Relaxed structures: amorphous SiO2/HfO2 with an oxide layer of 75% Ac and 25% Cs

Each slab has the added oxide between SiO2 below and HfO2 above. Learned potentials melted, quenched and relaxed it. DFT then relaxed only its middle, for up to 12 steps.

A slab (Ac6Cs2Hf24O106Si24), relaxed in r2SCAN:
162
Lattice="10.5 0 0 0 10.5 0 0 0 30" pbc="T T F"
O 4.412 6.795 5.246
O 7.144 5.593 5.347
O 6.762 8.245 5.385
O 9.366 8.758 5.394
O 7.743 0.365 5.579
O 1.712 7.989 5.576
O 9.973 4.476 5.828
O 1.966 5.513 5.782
Si 6.051 6.814 5.761
Si 2.872 6.86 5.966
Si 7.913 9.271 5.974
O 7.751 3.126 6.124
Si 8.308 4.665 6.15
Si 0.274 8.526 6.213
O 5.55 1.588 6.255
Si 7.18 1.645 6.455
Si 0.908 4.649 6.687
O 0.64 10.018 6.705
O 3.124 0.401 6.806
O 1.903 3.441 7.21
Si 4.538 0.977 7.373
O 5.881 6.712 7.372
O 10.245 7.582 7.413
O 8.402 5.485 7.548
O 3.268 7.054 7.544
O 7.734 9.245 7.623
Si 1.796 0.036 7.676
O 4.245 4.676 7.748
O 7.498 1.3 8.033
O 0.429 5.288 8.12
Si 4.544 6.226 8.13
Si 3.195 3.532 8.222
Si 9.655 6.299 8.198
O 5.365 10.351 8.223
O 4.045 2.17 8.331
O 1.057 1.199 8.57
Si 6.973 10.341 8.581
O 2.264 9.379 8.721
O 2.704 4.099 9.66
O 5.071 6.181 9.688
O 9.373 6.826 9.678
Si 0.604 1.05 10.144
O 7.147 10.172 10.15
Si 2.128 9.208 10.311
O 0.033 2.503 10.579
O 9.985 0.038 10.791
O 0.754 5.443 10.807
O 0.968 8.127 10.781
O 3.58 8.752 10.8
O 1.917 0.278 10.852
Si 10.446 6.839 10.877
Si 2.258 4.92 10.967
Si 5.751 5.888 11.157
O 7.872 1.95 11.283
O 7.347 5.702 11.274
O 2.986 6.312 11.443
Si 7.112 0.486 11.585
Si 9.307 2.58 11.691
O 5.091 4.576 11.881
O 5.348 7.203 12.049
Si 3.789 7.646 11.983
O 5.687 0.628 12.243
O 2.558 3.891 12.186
O 9.219 4.079 12.225
O 9.602 6.707 12.27
Si 8.409 5.5 12.535
Si 9.756 10.458 12.469
O 8.157 10.152 12.573
O 9.867 1.597 12.91
Si 3.961 4.273 13.012
Ac 3.49 0.632 13.293
O 3.251 8.355 13.296
O 0.274 9.62 13.329
O 4.194 3.019 13.998
O 7.886 5.463 14.002
O 3.589 5.429 14.078
Ac 1.133 7.391 14.23
Cs 5.838 7.305 15.153
O 4.02 0.145 15.348
O 1.76 2.357 15.377
Ac 10.012 3.082 15.363
O 1.1 5.055 15.47
Hf 2.922 4.039 15.578
Cs 6.371 1.944 15.804
O 9.916 7.552 15.895
O 1.989 7.494 16.494
O 9.382 1.422 16.988
O 3.894 2.915 16.967
O 3.621 5.375 17.018
Hf 0.216 6.179 17.155
Ac 2.752 0.696 17.261
O 9.783 4.418 17.35
Ac 9.213 9.425 17.429
Hf 3.191 7.19 18.002
O 4.079 9.006 18.085
O 0.972 9.643 18.229
O 9.525 7.111 18.499
O 6.211 3.326 18.584
Hf 4.334 4.074 18.571
O 1.57 6.084 18.754
O 1.485 2.393 18.896
O 4.956 6.092 18.98
Ac 9.566 2.772 19.185
O 6.509 9.479 19.175
O 4.185 2.199 19.581
O 9.398 9.715 19.802
O 7.959 5.033 19.987
Hf 4.493 9.365 20.028
O 2.818 0.114 20.117
O 2.813 7.879 20.072
Hf 0.978 9.558 20.175
O 7.813 1.389 20.269
Hf 6.09 2.398 20.349
O 2.935 4.294 20.303
Hf 9.337 6.397 20.332
Hf 6.301 6.118 20.457
Hf 2.381 2.148 20.558
Hf 2.03 5.99 20.728
Hf 7.636 9.806 20.698
O 7.821 7.6 20.797
O 0.247 4.803 20.879
O 5.508 0.514 21.042
O 0.595 0.936 21.009
O 5.571 4.294 21.044
O 0.41 7.668 21.012
O 5.314 7.842 21.069
O 3.943 2.571 22.63
O 9.197 2.57 22.606
O 3.942 6.07 22.628
O 9.195 6.068 22.606
O 3.942 9.569 22.63
O 9.195 9.569 22.606
O 1.224 2.563 22.815
O 6.47 2.572 22.813
O 1.223 6.065 22.812
O 6.469 6.069 22.814
O 1.224 9.565 22.815
O 6.467 9.57 22.816
Hf 0.11 0.814 23.094
Hf 5.354 0.821 23.111
Hf 0.11 4.314 23.091
Hf 5.354 4.32 23.112
Hf 0.109 7.815 23.091
Hf 5.354 7.819 23.111
Hf 2.69 2.563 24.213
Hf 7.947 2.569 24.193
Hf 2.689 6.064 24.21
Hf 7.947 6.068 24.193
Hf 2.69 9.564 24.213
Hf 7.946 9.569 24.193
O 1.541 0.814 24.634
O 3.985 0.818 24.585
O 6.798 0.822 24.628
O 9.237 0.819 24.561
O 1.542 4.314 24.628
O 3.985 4.318 24.587
O 6.8 4.321 24.629
O 9.24 4.316 24.561
O 1.542 7.813 24.629
O 3.985 7.815 24.586
O 6.8 7.819 24.628
O 9.239 7.819 24.56

A slab (Ac6Cs2Hf24O106Si24), relaxed in r2SCAN:
162
Lattice="10.5 0 0 0 10.5 0 0 0 30" pbc="T T F"
O 4.008 6.889 5.199
O 0.987 2.714 5.337
O 1.86 5.415 5.325
O 1.375 8.033 5.383
O 0.278 0.039 5.53
O 5.607 4.732 5.569
O 6.736 7.254 5.584
O 9.162 8.438 5.737
Si 2.464 6.873 5.796
O 5.872 1.86 5.92
Si 5.41 6.345 5.893
Si 0.933 4.253 5.959
Si 0.179 8.973 6.036
O 9.908 4.815 6.064
Si 1.073 1.298 6.189
O 6.916 9.828 6.183
O 2.594 0.757 6.41
Si 6.163 3.413 6.387
O 7.766 3.491 6.405
Si 7.649 8.38 6.375
Si 6.219 0.589 6.917
Si 8.824 4.387 7.205
O 2.664 7.051 7.416
O 1.383 4.031 7.488
O 5.21 6.527 7.492
O 4.829 0.07 7.613
O 0.377 8.959 7.635
O 0.527 1.597 7.719
Si 3.307 0.58 7.865
O 5.564 3.476 7.887
O 8.032 5.595 7.885
O 7.292 1.156 8.029
O 7.77 8.082 7.985
Si 3.836 6.4 8.343
O 9.531 3.603 8.445
O 3.392 2.081 8.487
Si 0.557 3.048 8.467
O 3.46 4.846 8.466
Si 4.21 3.451 8.751
O 2.446 10.055 8.827
Si 7.954 6.811 8.912
Si 1.105 9.172 9.043
O 9.356 6.865 9.693
O 1.348 7.691 9.746
O 4.153 7.133 9.751
O 1.114 3.107 9.98
O 6.778 6.583 9.999
O 0.109 9.888 10.139
O 4.693 3.491 10.321
Cs 7.619 1.954 10.375
Si 0.177 6.929 10.575
Si 5.417 6.987 10.763
O 0.46 5.449 11.111
O 8.215 9.172 11.088
Si 1.215 4.033 11.304
Si 9.798 9.387 11.452
O 5.684 8.375 11.588
Si 4.312 4.275 11.691
O 2.705 4.468 11.699
O 5.023 5.761 11.77
O 10.371 7.876 11.892
Si 7.12 8.844 12.265
O 0.55 3.205 12.507
O 9.939 10.342 12.716
O 4.748 3.477 12.997
O 7.021 10.23 13.143
O 7.58 7.6 13.186
O 8.569 2.916 13.46
Si 10.138 3.111 13.847
Hf 8.653 0.386 14.204
Ac 6.444 3.363 14.539
O 10.434 1.704 14.648
Ac 9.18 6.877 14.662
O 0.011 4.39 14.814
Cs 4.91 8.278 14.865
O 8.702 9.282 15.312
O 7.784 5.158 15.509
O 7.809 1.464 15.698
O 2.141 8.802 15.963
Ac 1.528 0.64 16.144
O 3.387 2.334 16.36
Ac 2.199 4.541 16.421
O 5.207 0.351 16.605
O 3.394 6.631 16.894
Ac 8.736 3.437 17.009
Si 4.71 1.773 17.124
O 5.786 3.027 17.075
Si 2.198 7.697 17.105
O 0.836 6.705 17.194
O 0.628 2.965 17.329
Ac 7.455 10.062 17.416
O 10.403 10.189 17.463
O 6.409 7.843 18.072
O 2.2 8.35 18.678
O 4.506 1.675 18.794
O 7.431 1.768 18.753
O 1.925 1.148 18.948
O 7.244 4.736 18.88
O 1.929 4.74 18.957
O 9.888 4.775 19.007
O 4.657 4.774 19.07
Hf 6.003 6.381 19.208
O 9.949 8.185 19.199
O 9.923 1.365 19.321
Hf 5.974 3.113 19.335
Hf 0.625 6.445 19.317
Hf 0.523 10.086 19.308
Hf 0.768 2.943 19.377
O 7.55 9.944 20.073
Hf 3.349 1.197 20.492
Hf 8.398 1.281 20.547
Hf 3.28 4.784 20.526
Hf 8.564 4.77 20.582
O 7.425 6.631 20.603
Hf 8.569 8.335 20.627
Hf 3.268 8.402 20.625
O 2.13 6.593 20.692
O 2.237 2.983 20.768
O 4.683 6.737 20.824
O 2.057 9.968 20.8
O 7.36 3.088 20.895
O 4.571 9.998 20.95
O 4.702 2.994 21.012
O 9.94 3.176 21.032
O 9.925 6.435 21.043
O 9.854 10.026 21.075
O 3.499 1.296 22.681
O 8.749 1.299 22.67
O 3.499 4.795 22.682
O 8.753 4.801 22.667
O 3.495 8.303 22.682
O 8.749 8.31 22.667
O 0.781 1.3 22.873
O 6.027 1.297 22.875
O 0.781 4.798 22.869
O 6.027 4.8 22.868
O 0.778 8.302 22.875
O 6.025 8.3 22.869
Hf 4.913 3.048 23.162
Hf 10.166 3.048 23.152
Hf 4.912 6.549 23.162
Hf 10.168 6.549 23.151
Hf 4.91 10.049 23.165
Hf 10.164 10.052 23.155
Hf 2.25 1.297 24.267
Hf 7.504 1.298 24.258
Hf 2.249 4.795 24.265
Hf 7.503 4.8 24.252
Hf 2.248 8.299 24.268
Hf 7.502 8.3 24.254
O 3.547 3.045 24.638
O 8.797 3.051 24.623
O 3.547 6.548 24.638
O 8.8 6.552 24.62
O 3.546 10.048 24.643
O 8.798 10.052 24.63
O 1.102 3.049 24.689
O 6.358 3.053 24.683
O 1.105 6.546 24.683
O 6.359 6.551 24.682
O 6.357 10.047 24.687
O 1.103 10.05 24.689

A slab (Ac6Cs2Hf24O106Si24), relaxed in r2SCAN:
162
Lattice="10.5 0 0 0 10.5 0 0 0 30" pbc="T T F"
O 7.545 0.778 5.289
O 10.329 0.141 5.405
O 1.851 8.677 5.516
O 4.796 1.503 5.633
O 2.401 5.958 5.734
O 2.276 0.732 5.782
O 6.737 3.185 5.801
Si 8.825 0.057 6.017
Si 6.364 1.635 6.046
O 4.416 7.71 6.018
O 8.548 8.969 6.012
Si 1.202 10.078 6.11
O 6.147 5.694 6.212
Si 2.773 7.508 6.17
O 2.776 3.269 6.293
Si 3.366 1.736 6.399
O 0.393 4.509 6.748
Si 2.027 4.667 6.702
Si 6.69 4.343 6.913
O 9.346 6.672 6.953
Si 5.548 6.995 6.974
Si 8.456 7.984 7.278
O 8.913 0.657 7.549
O 8.212 4.478 7.456
O 6.854 7.806 7.486
O 6.475 1.238 7.628
Si 9.656 5.201 7.564
O 0.888 9.844 7.7
O 2.497 7.604 7.769
O 3.584 1.217 7.915
O 5.593 3.934 8.055
O 2.55 5.073 8.19
O 4.798 6.534 8.334
Si 7.773 1.135 8.611
O 9.142 8.653 8.582
Si 3.217 6.475 8.68
Si 0.05 9.358 9.003
O 10.115 5.268 9.111
O 8.339 2.504 9.216
Si 3.81 1.186 9.552
Si 5.429 3.704 9.662
O 7.297 0.189 9.837
O 5.111 2.14 9.878
O 10.093 0.108 9.977
O 2.506 1.723 10.343
O 3.011 6.656 10.254
O 0.724 8.6 10.254
O 4.24 10.271 10.344
O 6.827 4.171 10.423
O 4.289 4.519 10.405
Si 8.131 3.193 10.649
Si 0.095 4.947 10.617
Cs 6.587 7.572 10.611
O 1.624 4.448 10.684
Si 2.992 5.248 11.12
O 9.46 3.899 11.177
Si 7.523 0.478 11.425
Si 0.022 9.735 11.427
O 0.048 6.22 11.542
O 7.654 2.078 11.726
Si 2.148 1.482 11.962
O 8.771 10.183 12.023
Si 4.508 10.306 11.989
O 1.158 0.218 12.064
O 6.159 10.457 12.199
O 3.669 1.062 12.555
O 10.437 8.604 12.649
O 3.247 5.404 12.66
O 1.631 2.697 12.819
O 8.392 6.998 12.832
Si 10.007 7.047 12.829
O 4.14 8.999 12.884
Cs 6.21 4.855 13.352
O 0.243 6.493 14.15
Ac 1.673 4.492 14.324
Ac 7.955 8.972 14.287
Si 4.317 8.617 14.503
O 5.663 7.724 14.62
O 3.134 7.933 15.411
O 4.452 10.007 15.429
O 8.183 7.16 15.775
O 9.843 9.473 15.766
O 3.685 3.906 15.882
O 10.428 4.486 16.097
O 7.324 0.205 16.177
O 7.183 3.642 16.255
Ac 5.467 1.664 16.373
Ac 6.431 6.17 16.682
Ac 10.396 7.149 16.665
Hf 9.004 3.617 17.085
O 9.734 1.802 17.18
Hf 3.61 8.958 17.17
Hf 8.979 10.494 17.182
Hf 3.276 4.235 17.733
O 2.069 5.857 17.923
O 4.888 7.723 17.893
O 8.688 5.53 18.021
O 9.017 8.675 18.206
O 1.92 8.972 18.244
O 4.621 10.462 18.182
O 4.448 2.654 18.379
O 1.636 3.505 18.843
O 4.824 5.067 18.797
O 8.401 3.353 19.182
O 8.264 0.342 19.264
O 0.11 7.029 19.721
Hf 1.454 5.555 19.804
Hf 8.511 5.313 19.962
O 7.549 7.076 19.986
Hf 8.448 8.909 20.04
Hf 4.858 0.296 20.101
Hf 4.969 3.438 20.194
Hf 1.47 8.593 20.165
Ac 5.085 7.118 20.271
O 6.236 1.83 20.395
Hf 8.418 1.888 20.442
O 2.648 6.986 20.446
Hf 1.645 2.473 20.511
O 3.483 1.726 20.585
O 10.379 1.675 20.604
O 6.462 9.557 20.737
O 3.071 4.328 20.818
O 6.631 4.633 20.8
O 10.292 4.605 20.791
O 10.234 9.497 20.823
O 3.282 9.596 20.759
O 1.427 3.13 22.443
O 4.928 3.13 22.44
O 8.431 3.132 22.438
O 1.42 8.381 22.435
O 4.929 8.38 22.435
O 8.439 8.382 22.435
O 1.427 0.408 22.63
O 4.928 0.405 22.631
O 8.43 0.408 22.627
O 1.426 5.656 22.631
O 4.927 5.655 22.632
O 8.428 5.658 22.627
Hf 3.175 4.541 22.925
Hf 6.678 4.542 22.922
Hf 10.176 4.539 22.923
Hf 3.175 9.794 22.918
Hf 6.681 9.793 22.917
Hf 10.178 9.789 22.92
Hf 1.427 1.874 24.025
Hf 4.929 1.877 24.022
Hf 8.43 1.875 24.02
Hf 1.425 7.128 24.019
Hf 4.928 7.127 24.019
Hf 8.43 7.127 24.018
O 3.178 0.728 24.446
O 6.679 0.728 24.445
O 10.178 0.724 24.448
O 3.178 3.17 24.398
O 6.68 3.169 24.393
O 10.174 3.167 24.396
O 3.176 5.981 24.447
O 6.678 5.98 24.445
O 10.175 5.976 24.447
O 3.174 8.421 24.387
O 6.68 8.42 24.387
O 10.178 8.419 24.398

A slab (Ac6Cs2Hf24O106Si24), relaxed in r2SCAN:
162
Lattice="10.5 0 0 0 10.5 0 0 0 30" pbc="T T F"
O 3.939 5.173 5.308
O 6.318 6.711 5.285
O 1.421 1.264 5.539
O 8.316 8.392 5.464
O 9.181 1.003 5.605
O 1.202 4.577 5.603
O 3.978 0.631 5.74
O 0.269 9.429 5.74
O 8.992 4.563 5.801
O 10.44 6.802 5.811
O 5.67 9.144 5.772
O 6.534 1.057 5.964
Si 5.37 5.598 5.977
Si 6.825 8.054 6.046
Si 0.126 0.5 6.122
O 6.305 4.277 6.133
Si 2.709 4.539 6.196
Si 9.786 8.22 6.17
Si 10.389 5.257 6.284
Si 5.329 0.082 6.414
Si 2.78 1.459 6.408
O 3.137 3.019 6.493
Si 7.97 1.132 6.686
Si 7.769 4.099 6.791
O 8.038 2.604 7.322
O 4.993 6.322 7.377
O 2.613 5.385 7.58
O 0.086 0.824 7.735
O 7.034 8.044 7.675
O 9.595 8.329 7.785
O 8.042 10.459 7.798
O 2.591 0.856 7.909
O 10.423 5.112 7.919
O 5.168 0.045 8.037
O 7.86 4.992 8.141
Si 3.793 6.082 8.42
Si 8.206 8.943 8.364
Si 1.27 0.757 8.836
O 3.179 7.53 8.89
Si 9.235 4.966 9.011
Si 4.974 0.207 9.608
O 0.959 9.879 9.632
O 4.181 5.241 9.744
O 9.557 3.641 9.848
O 5.045 1.799 9.921
O 1.294 1.918 9.968
O 8.261 8.884 9.966
O 3.658 9.861 10.041
O 9.023 6.161 10.078
Si 3.446 8.258 10.302
O 6.055 10.065 10.631
O 7.526 2.483 10.874
O 6.469 5.853 10.947
Si 5.919 2.441 11.137
O 4.524 7.414 11.121
Si 4.863 5.524 11.233
Si 1.009 9.51 11.198
Si 8.904 3.224 11.26
Si 7.993 5.984 11.327
O 2.151 8.361 11.361
Si 8.568 8.801 11.548
Si 1.141 1.964 11.594
O 5.271 3.807 11.598
O 10.151 8.905 11.777
O 10.031 2.302 11.986
O 1.265 0.361 12.081
O 8.53 4.609 12.098
O 8.171 7.347 12.199
Si 6.209 10.321 12.25
O 5.82 1.417 12.422
O 7.828 9.971 12.407
O 2.132 2.808 12.455
O 4.087 5.548 12.672
O 5.367 9.493 13.284
Ac 3.734 7.783 13.646
Ac 4.041 3.299 13.997
Ac 0.269 0.788 14.759
Cs 8.898 6.015 14.822
O 10.222 8.87 15.104
O 2.366 9.593 15.142
O 5.267 6.815 15.248
O 5.514 1.782 15.324
O 2.213 2.067 15.414
O 9.777 3.134 15.551
O 2.452 6.752 15.63
Cs 7.23 9.082 15.755
Hf 1.155 8.283 16.223
O 4.169 4.265 16.405
Ac 3.821 0.538 16.536
Ac 7.551 2.66 16.476
O 9.071 0.67 16.752
Hf 4.149 6.42 16.761
Ac 1.149 3.839 16.894
O 0.043 6.735 17.17
O 4.078 8.388 17.56
O 1.194 9.56 17.786
O 2.994 2.26 18.093
O 5.633 2.198 18.208
O 2.778 5.386 18.162
O 5.359 5.618 18.336
O 8.087 5.248 18.398
Hf 4.32 3.774 18.451
O 0.537 2.097 18.639
O 6.441 9.08 18.583
Hf 9.566 0.69 18.671
O 8.261 2.3 18.736
Hf 9.638 6.431 18.886
O 9.488 8.975 19.054
O 0.36 4.886 19.36
Hf 4.523 8.891 19.441
O 2.974 10.379 19.632
Hf 1.259 9.03 19.723
Hf 2.086 1.757 19.831
Hf 6.692 5.666 19.801
Hf 6.696 1.812 19.891
O 2.865 7.654 19.867
Hf 2.082 5.695 19.976
Hf 7.669 8.964 20.066
O 8.199 0.391 20.233
O 2.933 3.731 20.165
O 5.838 3.781 20.301
O 8.188 7.01 20.256
O 5.515 0.195 20.417
O 0.496 0.314 20.396
O 0.46 7.204 20.379
O 5.571 7.368 20.429
O 1.568 2.015 22.03
O 6.818 2.015 22.032
O 1.568 5.524 22.027
O 6.819 5.52 22.031
O 1.57 9.022 22.029
O 6.819 9.021 22.031
O 4.291 2.025 22.225
O 9.54 2.026 22.225
O 4.291 5.524 22.226
O 9.54 5.524 22.224
O 4.291 9.024 22.224
O 9.542 9.023 22.225
Hf 0.157 0.274 22.512
Hf 5.407 0.274 22.514
Hf 0.154 3.776 22.514
Hf 5.405 3.775 22.518
Hf 0.156 7.274 22.512
Hf 5.406 7.275 22.515
Hf 2.82 2.021 23.614
Hf 8.071 2.022 23.616
Hf 2.82 5.523 23.613
Hf 8.071 5.523 23.616
Hf 2.82 9.023 23.614
Hf 8.072 9.022 23.615
O 1.527 0.274 23.986
O 3.968 0.273 24.038
O 6.778 0.275 23.987
O 9.219 0.273 24.038
O 1.528 3.775 23.983
O 3.968 3.773 24.041
O 6.778 3.773 23.989
O 9.219 3.775 24.041
O 1.527 7.276 23.986
O 3.968 7.273 24.039
O 6.778 7.277 23.987
O 9.22 7.272 24.04

A slab (Ac6Cs2Hf24O106Si24), relaxed in r2SCAN:
162
Lattice="10.5 0 0 0 10.5 0 0 0 30" pbc="T T F"
O 1.486 5.811 5.163
O 2.027 2.975 5.419
O 1.448 0.438 5.457
O 0.643 8.482 5.52
O 9.312 0.175 5.838
O 3.98 1.221 5.835
O 10.128 4.132 5.916
Si 1.259 4.335 5.877
O 6.756 0.891 6
Si 1.515 7.2 6.072
O 5.111 9.277 6.081
Si 0.287 9.986 6.079
Si 2.407 1.551 6.153
O 3.102 7.544 6.286
Si 5.26 0.381 6.405
Si 8.188 0.898 6.812
Si 4.492 8.036 6.964
O 8.543 2.497 7.139
O 7.865 5.227 7.093
Si 9.067 4.085 7.171
O 5.612 6.841 7.16
O 1.867 4.511 7.38
O 0.76 6.857 7.478
O 0.387 9.993 7.702
O 2.063 1.444 7.783
O 5.217 0.581 8.006
Si 6.961 6.324 7.958
O 8.077 10.421 8.157
Si 0.943 5.465 8.3
O 10.018 4.666 8.422
O 7.754 7.709 8.391
O 4.125 8.691 8.421
Si 0.948 0.635 8.704
Si 7.724 9.158 9.067
Si 4.861 9.972 9.114
O 10.175 1.489 9.245
O 6.628 5.652 9.4
O 1.66 5.741 9.698
O 6.266 9.42 9.697
O 1.664 0.118 10.052
O 8.808 9.208 10.244
O 4.137 10.332 10.5
Si 9.864 1.791 10.805
Si 7.052 5.998 10.945
O 8.334 2.268 11.109
O 8.664 6.247 11.063
O 0.455 2.886 11.212
Si 1.752 6.335 11.202
Si 2.74 0.277 11.264
O 0.498 7.36 11.448
O 3.123 6.991 11.636
O 6.384 7.265 11.624
O 3.042 1.807 11.685
Si 8.816 9.793 11.733
O 9.968 0.456 11.777
O 6.63 4.714 11.853
O 7.406 0.031 12.177
O 1.367 5.112 12.224
Si 9.574 7.041 12.166
Si 7.479 1.661 12.365
O 6.016 2.295 12.432
Si 0.686 3.722 12.572
O 4.081 3.947 12.635
Ac 4.705 8.463 12.589
O 2.591 9.914 12.591
O 9.046 8.542 12.69
Si 5.688 3.864 12.847
Si 3.281 2.6 13.077
O 9.806 3.697 13.365
O 1.745 2.969 13.565
O 9.604 6.301 13.56
O 8.12 1.864 13.847
O 3.851 1.906 14.411
O 5.994 4.255 14.363
Cs 1.61 7.477 14.388
Si 9.128 2.889 14.617
Ac 7.548 6.138 14.814
O 5.575 7.702 14.791
Ac 1.749 0.858 15.496
O 10.246 2.124 15.476
O 8.538 3.995 15.604
Cs 6.261 0.289 15.653
O 3.448 5.924 16.145
O 3.536 9.112 16.294
Ac 4.527 3.731 16.477
O 9.415 6.511 16.497
O 0.633 9.389 16.46
Hf 4.567 7.425 16.562
Ac 0.231 4.401 16.859
O 2.195 2.767 16.985
O 6.375 6.215 17.199
Hf 9.8 8.227 17.279
O 8.024 9.221 17.285
O 6.439 2.574 17.53
Ac 2.327 9.408 18.504
O 4.117 7.668 18.607
O 0.807 1.059 18.701
O 8.874 4.257 18.729
O 0.679 7.603 18.739
O 3.825 3.919 18.84
Hf 7.55 6.02 18.773
O 3.563 1.016 18.894
O 8.804 7.697 19.047
Hf 7.462 2.663 19.128
O 1.023 4.337 19.106
O 8.45 0.805 19.168
Hf 2.203 2.578 19.151
Hf 7.609 9.427 19.236
O 5.771 9.871 19.633
O 6.558 4.629 19.751
O 6.621 7.412 19.938
Hf 10.217 0.82 20.403
O 5.994 2.266 20.428
Hf 4.764 7.77 20.449
Hf 4.649 0.772 20.517
Hf 4.781 4.132 20.512
Hf 10.12 4.123 20.517
Hf 10.193 7.886 20.531
O 0.776 9.585 20.559
O 0.869 2.457 20.802
O 3.503 2.529 21.03
O 8.833 2.602 20.954
O 3.95 5.981 20.99
O 9.314 5.978 20.956
O 3.652 9.439 21.003
O 8.783 9.409 20.965
O 4.856 0.736 22.664
O 10.103 0.746 22.652
O 4.86 4.239 22.661
O 10.105 4.243 22.655
O 4.86 7.731 22.667
O 10.107 7.74 22.656
O 2.329 0.731 22.848
O 2.33 4.231 22.85
O 7.575 0.746 22.856
O 7.578 4.248 22.86
O 2.334 7.73 22.855
O 7.578 7.743 22.859
Hf 3.446 2.483 23.141
Hf 8.691 2.495 23.14
Hf 3.448 5.979 23.145
Hf 8.693 5.995 23.145
Hf 3.446 9.482 23.146
Hf 8.691 9.495 23.139
Hf 0.856 0.733 24.236
Hf 6.107 0.741 24.249
Hf 0.857 4.231 24.239
Hf 0.858 7.732 24.24
Hf 6.107 4.241 24.251
Hf 6.109 7.738 24.254
O 4.813 2.49 24.618
O 10.063 2.491 24.612
O 4.81 5.983 24.627
O 10.061 5.989 24.618
O 4.81 9.488 24.625
O 10.06 9.495 24.61
O 2.005 2.48 24.663
O 7.256 2.492 24.671
O 2.002 5.978 24.663
O 7.255 5.995 24.677
O 2.001 9.481 24.663
O 7.253 9.492 24.668

A slab (Ac6Cs2Hf24O106Si24), relaxed in r2SCAN:
162
Lattice="10.5 0 0 0 10.5 0 0 0 30" pbc="T T F"
O 1.109 0.936 5.134
O 3.78 10.468 5.055
O 9.047 0.356 5.344
O 6.567 9.819 5.314
O 8.426 7.992 5.472
Si 2.573 0.771 5.814
Si 8.095 9.594 5.846
Si 10.237 1.318 5.969
O 10.096 2.97 5.979
O 6.473 6.124 5.971
Si 5.128 10.182 5.979
O 3.135 2.263 6.153
O 8.878 5.301 6.218
Si 7.968 6.648 6.328
O 5.051 3.951 6.498
O 5.435 1.147 6.661
Si 4.541 2.48 6.949
Si 9.962 4.317 6.941
O 4.681 8.892 6.864
Si 5.628 5.337 7.121
O 0.673 5.413 7.22
O 2.347 10.496 7.25
O 10.433 0.871 7.523
O 8.275 9.634 7.459
O 2.32 7.533 7.639
O 4.578 6.407 7.729
O 7.896 7.128 7.897
Si 3.906 7.888 7.878
Si 0.96 6.769 8.114
O 10.276 7.886 8.102
O 6.603 4.826 8.32
Si 1.273 0.52 8.354
O 9.624 3.639 8.388
Si 8.754 8.41 8.41
O 4.354 2.448 8.555
O 1.662 1.972 8.97
O 4.363 8.309 9.383
O 0.42 5.925 9.533
O 1.052 10.007 9.565
Cs 7.884 1.212 9.689
Si 9.962 4.592 9.742
Si 6.727 5.056 9.919
O 8.425 8.761 9.89
Si 4.577 2.731 10.175
O 8.394 4.927 10.309
Si 1.666 2.55 10.485
O 5.783 3.846 10.471
O 6.127 6.467 10.482
O 3.097 3.288 10.69
O 0.345 3.555 10.669
Si 4.997 7.696 10.793
O 5.016 1.423 10.949
Si 0.937 10.213 11.217
O 1.487 1.268 11.476
O 3.658 7.077 11.521
O 5.81 8.753 11.698
O 9.934 10.098 11.688
O 1.972 9.088 11.788
Ac 8.422 8.264 12.15
Si 2.327 7.581 12.336
O 1.037 6.617 12.483
Ac 5.283 0.496 13.181
Cs 9.766 3.04 13.553
O 2.748 7.642 13.931
O 10.181 8.448 13.926
O 8.094 9.968 14.042
O 6.542 2.366 14.054
O 2.912 0.048 14.239
O 0.24 0.467 14.495
Hf 0.666 6.667 14.581
Si 9.606 9.787 14.622
O 5.201 9.355 14.98
O 1.114 4.893 15.085
O 9.175 6.22 15.123
Si 1.725 0.733 15.173
O 2.129 2.224 15.432
Hf 3.291 8.874 15.393
Si 6.657 2.898 15.553
O 7.973 3.902 15.802
O 5.392 3.808 16.074
O 1.429 7.65 16.23
O 9.432 9.446 16.226
Si 8.487 5.392 16.352
O 1.862 10.157 16.46
O 6.659 1.581 16.569
Ac 6.853 9.129 16.731
O 7.066 6.189 16.821
O 10.301 1.923 16.94
Ac 1.534 3.785 17.043
O 4.278 8.125 16.989
Hf 0.416 8.905 17.5
Hf 5.556 5.035 17.587
O 9.519 5.276 17.619
O 3.527 5.394 17.653
Si 9.732 1.304 18.255
O 8.295 0.561 18.512
Hf 6.172 1.665 18.538
Hf 3.411 7.286 18.465
O 6.83 3.77 18.58
O 9.259 8.372 18.657
O 5.732 10.255 18.712
O 0.248 0.083 18.871
O 4.358 2.482 18.899
O 1.415 7.684 18.951
O 5.217 6.508 19.158
O 9.662 2.602 19.344
O 3.676 8.942 19.647
Ac 9.937 6.307 19.9
O 1.895 3.705 20.122
Hf 8.887 9.705 20.227
Hf 7.969 3.5 20.258
O 6.939 1.903 20.425
O 7.493 5.454 20.618
O 7.178 8.948 20.605
Hf 3.612 2.678 20.681
Hf 5.316 9.637 20.661
Ac 1.745 9.556 20.947
O 2.064 1.369 21.031
Hf 0.468 2.559 20.994
Hf 5.677 6.08 21.048
O 9.923 8.283 21.283
O 4.502 0.838 21.397
O 9.819 0.789 21.381
O 9.678 4.158 21.396
O 4.574 4.431 21.369
O 4.746 7.827 21.541
O 0.623 2.663 23.102
O 5.876 2.664 23.108
O 0.626 6.159 23.101
O 5.875 6.165 23.109
O 0.625 9.661 23.102
O 5.878 9.66 23.107
O 3.35 2.666 23.304
O 8.596 2.664 23.296
O 3.348 6.167 23.303
O 8.598 6.167 23.295
O 3.348 9.668 23.304
O 8.6 9.664 23.296
Hf 4.464 0.916 23.596
Hf 9.713 0.916 23.584
Hf 4.464 4.418 23.593
Hf 9.712 4.415 23.582
Hf 4.462 7.918 23.595
Hf 9.714 7.915 23.583
Hf 1.877 2.665 24.689
Hf 7.13 2.663 24.69
Hf 1.876 6.163 24.689
Hf 7.131 6.165 24.69
Hf 1.875 9.664 24.69
Hf 7.132 9.662 24.69
O 0.584 0.915 25.057
O 3.023 0.916 25.119
O 5.838 0.914 25.065
O 8.279 0.914 25.112
O 0.583 4.416 25.057
O 3.024 4.415 25.117
O 5.836 4.418 25.065
O 8.277 4.415 25.109
O 0.582 7.915 25.057
O 3.022 7.915 25.118
O 5.836 7.92 25.064
O 8.279 7.913 25.113
